Relaxed structures from a DFT study of Re vacancy in Al6Re (Cmcm)

They can include metastable forms and reference structures, such as a clean host or a free molecule. Learned potentials proposed many of the starting structures, and made any amorphous part.

A periodic cell (Al192Re31), relaxed in r2SCAN:
223
Lattice="0 -13.1459 -8.9986 0 13.1459 -8.9986 15.1801 0 8.9986" pbc="T T T"
Al 0.013 -0.859 -17.091
Al 1.377 1.369 -15.751
Al -0.001 -0.854 -14.407
Al 1.365 -3.336 -13.515
Al 2.472 0.006 -13.498
Al 5.117 0.006 -13.498
Al 1.343 3.301 -13.499
Al 3.794 -2.463 -12.832
Al 0.005 0.879 -12.592
Al 7.583 0.879 -12.593
Al 0.003 7.484 -12.649
Al 3.794 4.142 -12.527
Al 1.391 -1.379 -11.297
Al 6.198 -1.379 -11.297
Re 3.794 -0.276 -11.264
Al 1.366 5.224 -11.279
Al 1.361 -7.922 -11.237
Al 2.419 -4.606 -11.241
Al 5.17 -4.606 -11.241
Al 8.955 -1.342 -11.245
Al 2.434 1.929 -11.242
Al 5.155 1.929 -11.242
Re 0.008 3.018 -11.246
Re 7.581 3.018 -11.246
Re 3.794 6.324 -11.225
Re 0.005 9.59 -11.248
Al 3.794 -2.448 -10.022
Al 0.001 -5.672 -9.868
Al 0.002 0.866 -9.917
Al 7.587 0.866 -9.917
Al 3.794 4.252 -9.806
Al 2.416 6.719 -9.051
Al 5.173 6.719 -9.051
Al 1.338 -9.845 -9.007
Al 2.469 -6.564 -9.012
Al 5.12 -6.564 -9.012
Al 1.333 -3.255 -9.01
Al 6.255 -3.255 -9.01
Al 8.922 -3.264 -8.999
Al 2.463 -0.041 -9.017
Al 5.126 -0.041 -9.017
Al 10.058 0.013 -9.002
Al 12.72 0.018 -9
Al 1.317 3.265 -9.004
Al 6.271 3.265 -9.004
Al 8.922 3.309 -9.007
Al 1.357 9.823 -8.988
Al 3.794 2.365 -8.169
Al 3.794 -10.718 -8.109
Al 7.591 -7.445 -8.098
Al 3.794 -4.123 -8.1
Al 11.385 -4.14 -8.092
Al 7.597 -0.857 -8.099
Al 11.383 2.424 -8.095
Al 0.072 5.759 -8.045
Al 7.516 5.759 -8.045
Al 3.794 9.099 -7.964
Re 3.794 -12.862 -6.751
Re 0.003 -9.574 -6.755
Re 7.585 -9.574 -6.755
Al 2.426 -8.487 -6.762
Al 5.163 -8.487 -6.761
Re 3.794 -6.282 -6.762
Al 1.371 -5.2 -6.756
Al 6.218 -5.201 -6.757
Al 8.951 -5.195 -6.75
Re 0.002 -2.993 -6.753
Re 7.586 -2.993 -6.753
Al 10.017 -1.914 -6.752
Al 12.752 -1.908 -6.75
Re 3.794 0.292 -6.762
Re 11.386 0.29 -6.751
Al 1.368 1.367 -6.771
Al 6.22 1.367 -6.771
Al 8.966 1.37 -6.754
Al 13.814 1.367 -6.753
Re 7.602 3.57 -6.756
Al 10.015 4.668 -6.754
Al 12.757 4.653 -6.751
Re 11.368 -6.28 -6.748
Re 15.164 -2.987 -6.747
Al 2.427 -1.91 -6.746
Al 5.162 -1.91 -6.746
Al 2.391 4.545 -6.737
Al 5.197 4.544 -6.737
Al 3.794 6.807 -6.687
Al 1.321 7.995 -6.724
Al 6.268 7.995 -6.724
Al 8.995 7.961 -6.742
Al 2.425 11.204 -6.716
Al 5.164 11.204 -6.716
Al 3.794 -10.709 -5.413
Al -0.001 -7.452 -5.403
Al 7.589 -7.451 -5.404
Al 3.794 -4.159 -5.401
Al 11.382 -4.138 -5.405
Al 7.595 -0.848 -5.419
Al 3.794 2.378 -5.369
Al 11.386 2.428 -5.412
Al 0.044 5.708 -5.397
Al 7.544 5.708 -5.397
Al 8.915 -9.87 -4.506
Al 6.246 -9.845 -4.501
Al 2.469 -6.583 -4.509
Al 5.119 -6.583 -4.509
Al 10.046 -6.55 -4.504
Al 12.7 -6.594 -4.51
Al 8.92 -3.255 -4.501
Al 13.863 -3.258 -4.494
Al 1.33 -3.247 -4.509
Al 6.259 -3.248 -4.509
Al 2.454 0.009 -4.508
Al 5.135 0.009 -4.508
Al 10.056 0.007 -4.502
Al 12.716 0.02 -4.5
Al 1.318 3.24 -4.503
Al 6.27 3.24 -4.503
Al 8.928 3.306 -4.499
Al 13.853 3.276 -4.506
Al 10.068 6.552 -4.51
Al 12.723 6.596 -4.504
Al 6.224 9.81 -4.516
Al 8.905 9.887 -4.494
Al 2.398 6.694 -4.438
Al 5.19 6.695 -4.438
Al 3.794 4.252 -3.706
Al 11.375 -8.986 -3.592
Al 7.585 -5.662 -3.65
Al 3.794 -2.377 -3.622
Al 11.388 -2.401 -3.594
Al 7.595 0.867 -3.586
Al 11.394 4.16 -3.592
Al 11.38 10.745 -3.594
Al 15.1 -5.712 -3.538
Al 7.669 7.434 -3.538
Al 12.754 -11.212 -2.253
Al 6.223 -7.922 -2.28
Al 8.961 -7.941 -2.309
Al 2.425 -4.613 -2.323
Al 5.163 -4.613 -2.323
Al 10.017 -4.624 -2.267
Re 3.794 -0.256 -2.265
Re 11.381 -0.269 -2.251
Al 2.432 1.944 -2.255
Al 5.157 1.944 -2.255
Al 10.015 1.934 -2.253
Re 0.001 3.019 -2.258
Re 7.587 3.019 -2.258
Al 13.808 5.205 -2.309
Re 3.794 6.327 -2.286
Al 12.752 8.521 -2.267
Re 11.388 12.877 -2.251
Al 10.01 -11.216 -2.243
Al 13.799 -7.936 -2.206
Re 11.373 -6.842 -2.249
Al 12.739 -4.631 -2.237
Re 7.583 -3.556 -2.25
Re 15.158 -3.557 -2.249
Al 8.956 -1.352 -2.247
Al 1.376 -1.349 -2.249
Al 6.213 -1.349 -2.249
Al 13.814 -1.342 -2.246
Al 12.758 1.93 -2.243
Al 6.227 5.224 -2.239
Al 8.97 5.21 -2.206
Re 11.395 6.304 -2.249
Al 10.03 8.515 -2.237
Re 7.611 9.589 -2.249
Al 7.659 -5.727 -0.983
Al 3.794 4.155 -0.974
Al 15.11 7.419 -0.983
Al 11.386 -8.98 -0.903
Al 3.794 -2.411 -0.929
Al 11.378 -2.399 -0.903
Al 0.01 0.883 -0.905
Al 7.579 0.883 -0.905
Al 11.383 4.166 -0.903
Al 7.588 7.474 -0.87
Al 11.391 10.746 -0.903
Al 13.849 -9.861 -0.001
Al 10.056 -6.583 0.017
Al 12.716 -6.557 0.001
Al 6.231 -3.323 0.011
Al 8.905 -3.27 -0.002
Al 13.847 -3.265 -0.001
Al 2.472 -0.003 -0.003
Al 5.116 -0.003 -0.003
Al 10.049 0.018 -0.002
Al 12.711 0.013 -0.003
Al 6.251 3.301 -0.009
Al 8.92 3.285 -0.001
Al 13.847 3.309 -0.008
Al 10.053 6.589 0.001
Al 12.713 6.563 0.017
Al 13.864 9.876 -0.002
Al 15.177 -7.445 0.9
Al 11.384 -4.14 0.907
Al 7.575 -0.859 0.906
Al 15.171 -0.857 0.9
Al 11.385 2.424 0.904
Al 13.818 -5.195 2.248
Al 10.016 -1.908 2.249
Al 12.751 -1.914 2.247
Re 11.383 0.29 2.248
Al 6.211 1.369 2.246
Al 8.954 1.367 2.246
Al 13.803 1.37 2.245
Re 15.167 3.57 2.243
Al 10.012 4.653 2.248
Al 12.753 4.668 2.245
Re 11.401 -6.28 2.251
Re 7.605 -2.987 2.251
Al 13.774 7.961 2.257
Al 11.386 -4.138 3.594
Al 7.589 -0.854 3.591
Al 15.173 -0.847 3.58
Al 11.383 2.428 3.586
Al 13.849 -3.255 4.497
Al 10.053 0.02 4.499
Al 12.713 0.007 4.496
Al 13.841 3.306 4.499
Al 15.173 0.867 5.413
Al 13.813 -1.352 6.752

A periodic cell (Al192Re31), relaxed in r2SCAN:
223
Lattice="0 -13.1459 -8.9986 0 13.1459 -8.9986 15.1801 0 8.9986" pbc="T T T"
Al 1.376 1.351 -15.776
Al 1.348 -3.334 -13.468
Al 2.446 0.134 -13.468
Al 5.153 0.185 -13.462
Al 1.346 3.228 -13.478
Al 3.812 -2.182 -12.87
Al 0.036 -5.769 -12.455
Al 7.618 0.85 -12.522
Al 3.802 4.134 -12.541
Al 5.165 -4.917 -11.338
Al 1.388 -1.376 -11.285
Al 6.215 -1.374 -11.277
Al 1.361 5.21 -11.295
Al 1.375 -7.98 -11.199
Al 8.953 -1.364 -11.196
Re 3.8 -0.282 -11.228
Al 2.437 1.929 -11.213
Al 5.161 1.938 -11.165
Re 7.584 3.011 -11.219
Re 3.791 6.311 -11.224
Re 0.012 9.583 -11.222
Al 2.376 -4.7 -11.081
Al 3.838 -2.519 -10.07
Al 0.038 -5.691 -9.835
Al 7.578 0.895 -9.841
Al 3.769 4.228 -9.809
Al 2.416 6.663 -9.054
Al 1.352 -9.825 -8.997
Al 5.159 -6.662 -8.985
Al 2.453 -6.629 -8.984
Al 6.247 -3.289 -9.008
Al 8.908 -3.337 -8.975
Al 1.327 -3.193 -8.988
Al 2.456 -0.056 -8.982
Al 5.121 -0.091 -8.982
Al 10.056 0.011 -8.979
Al 12.711 0.001 -8.977
Al 1.3 3.202 -8.994
Al 6.265 3.333 -8.96
Al 8.925 3.306 -8.982
Al 5.172 6.658 -9.029
Al 1.349 9.831 -8.962
Al 3.811 -10.761 -8.196
Al 3.775 -4.221 -8.186
Al 11.384 -4.153 -8.066
Al 7.607 -0.903 -8.105
Al 15.171 -0.866 -8.068
Al 3.836 2.341 -8.142
Al 11.383 2.42 -8.06
Al 0.043 5.711 -8.093
Al 7.648 -7.374 -7.968
Al 7.564 5.752 -8.008
Al 3.783 8.999 -7.985
Al 2.395 4.449 -6.885
Al 10.012 -1.93 -6.752
Al 6.225 1.342 -6.778
Re 3.8 -12.9 -6.727
Re 0.018 -9.585 -6.735
Re 7.574 -9.576 -6.749
Al 2.422 -8.501 -6.691
Al 5.169 -8.499 -6.675
Re 3.791 -6.302 -6.745
Re 11.381 -6.293 -6.72
Al 1.368 -5.214 -6.721
Al 6.213 -5.214 -6.717
Re 0.002 -3.005 -6.732
Re 7.582 -3.017 -6.734
Re 15.155 -2.99 -6.719
Al 2.436 -1.93 -6.701
Al 5.162 -1.934 -6.717
Al 12.746 -1.919 -6.721
Re 3.797 0.274 -6.737
Re 11.383 0.278 -6.726
Al 8.964 1.344 -6.735
Al 1.379 1.364 -6.718
Al 13.812 1.359 -6.725
Re 7.611 3.538 -6.734
Al 12.751 4.629 -6.716
Al 10.005 4.665 -6.717
Al 3.744 6.677 -6.718
Al 8.98 7.918 -6.74
Al 1.345 8.01 -6.692
Al 2.384 11.22 -6.704
Al 8.96 -5.198 -6.648
Al 6.282 7.916 -6.574
Al 5.193 11.187 -6.65
Al 5.241 4.58 -6.497
Al 3.794 -10.694 -5.468
Al 0.127 5.778 -5.472
Al 3.793 -4.134 -5.443
Al 11.384 -4.148 -5.38
Al 0.001 -0.869 -5.382
Al 7.586 -0.856 -5.419
Al 15.177 -0.863 -5.374
Al 11.381 2.407 -5.377
Al 7.454 5.674 -5.367
Al 7.584 -7.51 -5.302
Al 3.792 2.356 -5.289
Al 3.802 8.796 -5.154
Al 6.245 -9.955 -4.483
Al 8.917 -9.89 -4.486
Al 2.471 -6.563 -4.49
Al 5.114 -6.551 -4.486
Al 10.062 -6.579 -4.475
Al 12.734 -6.584 -4.481
Al 1.341 -3.255 -4.483
Al 6.255 -3.255 -4.48
Al 13.859 -3.291 -4.473
Al 8.92 -3.241 -4.469
Al 2.462 -0.023 -4.484
Al 5.149 -0.005 -4.485
Al 10.054 -0.042 -4.479
Al 12.71 0.008 -4.476
Al 6.283 3.152 -4.47
Al 8.919 3.324 -4.48
Al 13.849 3.257 -4.485
Re 5.142 6.622 -4.547
Al 10.012 6.553 -4.48
Al 12.701 6.573 -4.475
Al 6.237 9.767 -4.463
Al 8.898 9.857 -4.463
Al 1.365 3.345 -4.448
Al 2.501 6.617 -4.268
Al 3.874 4.433 -3.739
Al 11.389 -8.998 -3.568
Al 7.6 -5.646 -3.641
Al 3.805 -2.38 -3.599
Al 11.387 -2.42 -3.558
Al 15.159 0.866 -3.562
Al 11.382 4.16 -3.576
Al 7.473 7.444 -3.586
Al 15.166 7.489 -3.632
Al 11.379 10.728 -3.564
Al 7.618 0.82 -3.53
Al 6.205 5.25 -2.435
Al 8.966 -7.955 -2.287
Al 6.223 -7.934 -2.295
Al 2.426 -4.626 -2.296
Al 5.166 -4.629 -2.272
Al 13.808 5.198 -2.276
Al 10.015 -11.221 -2.209
Al 12.752 -11.231 -2.235
Al 13.806 -7.945 -2.164
Re 11.384 -6.854 -2.229
Al 12.76 -4.654 -2.211
Al 10.024 -4.634 -2.242
Re 7.579 -3.569 -2.21
Re 15.169 -3.564 -2.227
Al 1.376 -1.351 -2.23
Al 6.222 -1.355 -2.229
Al 8.958 -1.371 -2.187
Al 13.807 -1.363 -2.226
Re 11.383 -0.283 -2.223
Re 3.801 -0.239 -2.23
Al 2.392 1.929 -2.222
Al 10.013 1.919 -2.235
Al 12.745 1.926 -2.223
Al 5.183 1.956 -2.198
Re 7.6 3 -2.241
Re 15.177 3.003 -2.223
Al 8.951 5.233 -2.211
Re 11.402 6.294 -2.224
Al 9.989 8.473 -2.244
Al 12.738 8.52 -2.237
Re 7.588 9.583 -2.224
Re 11.382 12.864 -2.228
Al 7.659 -5.757 -0.973
Al 3.792 4.283 -1.007
Al 15.108 7.423 -0.956
Al 11.392 -8.998 -0.884
Al 3.802 -2.42 -0.898
Al 11.382 -2.413 -0.867
Al 15.173 0.845 -0.898
Al -0.001 0.86 -0.892
Al 11.367 4.15 -0.894
Al 7.536 7.389 -0.942
Al 11.374 10.73 -0.878
Al 7.582 0.897 -0.846
Al 13.857 -9.869 0.027
Al 10.063 -6.595 0.036
Al 12.715 -6.56 0.026
Al 8.909 -3.306 0.037
Al 13.845 -3.282 0.028
Al 5.118 -0.069 0.028
Al 2.461 -0.037 0.021
Al 10.057 0.01 0.026
Al 12.713 0.006 0.024
Al 8.906 3.301 0.013
Al 13.835 3.286 0.022
Al 6.238 3.435 -0.037
Al 10.054 6.595 0.013
Al 12.709 6.551 0.031
Al 13.853 9.867 0.02
Al 6.236 -3.344 0.064
Al 11.378 -4.154 0.942
Al 7.603 -0.886 0.922
Al 15.162 -0.849 0.946
Al 11.381 2.424 0.933
Al 15.136 -7.421 0.998
Al 6.219 1.361 2.194
Al 13.791 7.949 2.228
Re 11.408 -6.296 2.275
Al 13.815 -5.205 2.324
Re 7.604 -2.998 2.292
Al 10.015 -1.92 2.281
Al 12.748 -1.928 2.268
Re 11.387 0.283 2.272
Al 8.953 1.364 2.262
Al 13.809 1.365 2.288
Re 15.173 3.571 2.277
Al 10.018 4.636 2.282
Al 12.763 4.659 2.275
Al 11.374 -4.161 3.627
Al 7.581 -0.843 3.611
Al 11.387 2.412 3.62
Al 15.176 -7.494 3.678
Al 13.846 -3.256 4.526
Al 10.054 0.011 4.522
Al 12.713 -0.018 4.522
Al 13.869 3.31 4.527
Al 15.173 0.874 5.413
Al 13.812 -1.361 6.777
Re 15.166 2.993 6.771

A periodic cell (Al192Re31), relaxed in r2SCAN:
223
Lattice="0 -13.1459 -8.9986 0 13.1459 -8.9986 15.1801 0 8.9986" pbc="T T T"
Al 1.347 1.317 -15.73
Al 1.338 -3.38 -13.534
Al 5.121 -0.109 -13.492
Al 2.454 -0.006 -13.494
Al 1.325 3.286 -13.501
Al 3.719 -2.41 -12.639
Al 3.783 4.136 -12.598
Al 7.581 0.786 -12.474
Al 5.157 -4.642 -11.413
Re 0.002 -3.583 -11.268
Al 1.365 -1.376 -11.258
Al 2.422 1.916 -11.302
Al 5.157 1.912 -11.282
Re 7.588 2.994 -11.265
Al 1.362 5.212 -11.283
Re 3.796 6.291 -11.253
Re 0.005 9.559 -11.253
Al 1.346 -7.937 -11.208
Al 2.417 -4.653 -11.181
Al 8.96 -1.352 -11.173
Al 6.2 -1.344 -11.184
Re 3.78 -0.283 -11.235
Re 0.01 3 -11.236
Al 3.832 -2.444 -9.93
Al 0 0.834 -9.925
Al 3.764 4.175 -9.919
Al 7.61 1.023 -9.666
Al 6.218 3.277 -9.059
Al 8.967 3.361 -9.06
Al 5.173 6.599 -9.09
Al 1.29 -9.929 -8.982
Al 2.448 -6.548 -8.99
Al 5.106 -6.349 -8.98
Al 6.229 -3.596 -9.023
Al 8.938 -3.59 -9.041
Al 1.326 -3.244 -9.007
Al 2.462 -0.038 -8.997
Al 5.121 0.046 -8.994
Al 10.062 0.01 -8.995
Al 12.708 -0.009 -8.998
Al 1.349 3.274 -8.98
Al 2.459 6.579 -9.001
Al 1.343 9.834 -8.995
Al 7.58 -1.236 -8.559
Al 7.591 -7.536 -8.217
Al 7.529 5.56 -8.181
Al 3.759 -10.792 -8.058
Al 15.166 -0.867 -8.069
Al 3.847 2.438 -8.091
Al 11.324 2.448 -8.088
Al 0.066 5.723 -8.068
Al 3.723 -4.118 -8.034
Al 11.444 -4.101 -8.023
Al 3.789 8.826 -8.036
Al 5.182 -1.908 -6.865
Al 5.283 4.738 -6.901
Al 5.179 11.196 -6.872
Al 2.421 -8.517 -6.759
Al 5.17 -8.513 -6.804
Re 11.381 -6.299 -6.753
Re 0.001 -3.013 -6.754
Re 7.579 -3.018 -6.793
Re 15.158 -3.019 -6.758
Al 9.979 -1.916 -6.85
Re 3.795 0.301 -6.755
Re 11.36 0.283 -6.762
Al 13.78 1.363 -6.752
Al 8.952 1.482 -6.792
Al 12.703 4.605 -6.768
Al 9.777 4.835 -6.842
Al 8.925 7.767 -6.822
Al 1.401 7.96 -6.759
Re 3.777 -12.929 -6.744
Re 0.003 -9.602 -6.748
Re 7.582 -9.633 -6.737
Re 3.781 -6.308 -6.744
Al 1.345 -5.233 -6.734
Al 6.222 -5.232 -6.677
Al 8.94 -5.225 -6.687
Al 2.433 -1.915 -6.706
Al 12.741 -1.911 -6.708
Al 1.392 1.375 -6.746
Al 6.202 1.505 -6.747
Re 0.011 3.564 -6.746
Al 2.444 4.776 -6.741
Al 6.149 7.883 -6.725
Al 2.406 11.161 -6.728
Re 7.401 5.81 -5.669
Al 7.584 -0.796 -5.611
Al 7.589 -7.475 -5.458
Al 11.267 2.476 -5.478
Al 3.792 -10.793 -5.377
Al 3.804 -4.184 -5.361
Al 11.36 -4.183 -5.372
Al 0.006 -0.896 -5.381
Al 15.155 -0.905 -5.379
Al 3.908 2.467 -5.429
Al 0.078 5.726 -5.434
Al 3.854 8.809 -5.38
Al 8.872 3.463 -4.663
Al 6.237 3.547 -4.587
Al 9.98 6.405 -4.601
Al 6.252 -9.886 -4.507
Al 8.915 -9.891 -4.512
Al 2.449 -6.595 -4.507
Al 5.111 -6.627 -4.52
Al 10.055 -6.608 -4.526
Al 12.728 -6.584 -4.52
Al 1.328 -3.294 -4.505
Al 13.853 -3.33 -4.509
Al 6.253 -3.182 -4.526
Al 8.908 -3.197 -4.522
Al 5.136 -0.104 -4.534
Al 10.026 -0.078 -4.54
Al 2.48 0.025 -4.495
Al 12.685 0.059 -4.505
Al 1.341 3.233 -4.512
Al 13.825 3.25 -4.509
Al 2.482 6.58 -4.524
Al 12.665 6.564 -4.523
Al 6.179 10.168 -4.502
Al 8.964 10.221 -4.484
Al 5.237 6.418 -4.413
Al 7.634 7.994 -4.367
Al 7.566 1.077 -3.9
Al 11.396 -8.989 -3.66
Al 7.586 -5.656 -3.702
Al 3.772 -2.427 -3.564
Al 11.4 -2.411 -3.611
Al 0.006 0.86 -3.601
Al 15.17 0.876 -3.609
Al 15.163 7.441 -3.64
Al 11.448 10.726 -3.608
Al 15.157 -5.768 -3.512
Al 3.709 4.094 -3.494
Al 11.39 4.087 -3.513
Al 7.674 5.436 -3.339
Al 9.969 8.464 -2.513
Al 8.965 -7.952 -2.358
Al 5.165 -4.644 -2.362
Al 10.01 -11.246 -2.272
Al 12.762 -11.244 -2.305
Al 6.227 -7.94 -2.345
Re 11.386 -6.869 -2.277
Al 2.421 -4.651 -2.297
Al 10.013 -4.65 -2.33
Re 7.579 -3.577 -2.263
Al 1.376 -1.375 -2.263
Al 13.804 -1.368 -2.292
Re 3.803 -0.288 -2.253
Re 11.369 -0.287 -2.266
Al 5.169 1.923 -2.304
Al 9.999 1.906 -2.312
Re 7.593 3.04 -2.286
Al 13.807 5.203 -2.316
Re 3.772 6.28 -2.26
Re 11.367 6.267 -2.266
Al 12.732 8.481 -2.252
Re 7.566 9.591 -2.304
Al 13.809 -7.955 -2.223
Al 12.749 -4.652 -2.244
Al 6.208 -1.387 -2.213
Al 8.948 -1.377 -2.232
Al 2.422 1.901 -2.2
Al 12.757 1.903 -2.209
Re 11.39 12.853 -2.236
Al 5.934 4.986 -1.681
Al 9.236 4.969 -1.566
Al 7.583 7.279 -1.277
Al 7.581 0.778 -1.115
Al 11.436 -9.047 -1.01
Al 7.654 -5.764 -1.002
Al 15.148 7.396 -0.973
Al 11.35 -2.422 -0.917
Al 11.345 10.678 -0.94
Al 15.166 -5.669 -0.838
Al 3.813 -2.42 -0.825
Al 3.646 4.18 -0.783
Al 11.563 4.165 -0.815
Al 13.835 -9.897 0.003
Al 10.066 -6.617 -0.043
Al 12.713 -6.597 -0.023
Al 6.253 -3.424 0.014
Al 8.899 -3.374 -0.001
Al 13.843 -3.239 -0.017
Al 2.458 -0.033 -0.001
Al 12.712 -0.039 -0.006
Al 5.135 0.075 -0.015
Al 10.038 0.077 -0.015
Al 13.904 3.242 0.019
Al 12.716 6.589 -0.008
Al 10.064 6.848 0.006
Al 13.856 9.856 -0.017
Al 6.245 3.05 0.063
Al 8.914 2.995 0.078
Al 7.591 -0.93 0.817
Al 15.16 -7.484 0.892
Al 11.396 -4.148 0.918
Al 15.175 -0.852 0.936
Al 11.422 2.371 0.933
Al 10.017 -1.932 2.144
Re 11.435 -6.299 2.207
Al 13.804 -5.208 2.228
Al 10.002 4.635 2.18
Al 12.763 4.648 2.229
Al 13.814 7.919 2.249
Re 7.593 -3.052 2.278
Al 12.752 -1.952 2.276
Re 11.397 0.245 2.254
Al 6.196 1.318 2.31
Al 8.97 1.317 2.323
Al 13.825 1.342 2.262
Al 7.582 -0.792 3.489
Al 15.138 -7.468 3.58
Al 11.243 -4.212 3.605
Al 11.384 2.36 3.612
Al 13.843 -3.321 4.484
Al 10.048 -0.106 4.505
Al 12.717 -0.007 4.504
Al 13.86 3.295 4.493
Re 15.178 2.99 6.746
Al 13.813 -1.382 6.754
Al 15.172 0.834 8.076
